Relaxed point defects in VGaOs2 (Fm-3m)

Each is one defect in a periodic cell, named by the atoms that it adds and removes. Nearby atoms may have rearranged, and its site needn't be the most stable one. Unless it was free, the lattice is the bulk crystal's, which may come from another functional.

One interstitial H atom (Ga4HOs8V4, net moment 0.9 μB), relaxed in r2SCAN with the lattice free:
17
Lattice="0.0027 0 -6.0405 6.0675 0 -0.0026 0 -6.0311 0" pbc="T T T"
Ga 0.015 -3.019 -5.995
V 3.063 -3.019 -6
Ga 3.143 -0.003 -5.956
V 5.95 -0.003 -5.927
Os 1.542 -4.524 -4.499
Os 4.57 -4.51 -4.464
Os 1.542 -1.514 -4.499
Os 4.57 -1.527 -4.464
V 0.028 -3.019 -2.988
Ga 3.047 -3.019 -2.988
Ga 0.027 -0.003 -2.989
V 3.068 -0.003 -3.003
Os 1.538 -4.48 -1.482
Os 4.566 -4.52 -1.475
Os 1.538 -1.558 -1.482
Os 4.566 -1.518 -1.475
H 1.4 -0.003 -0.787
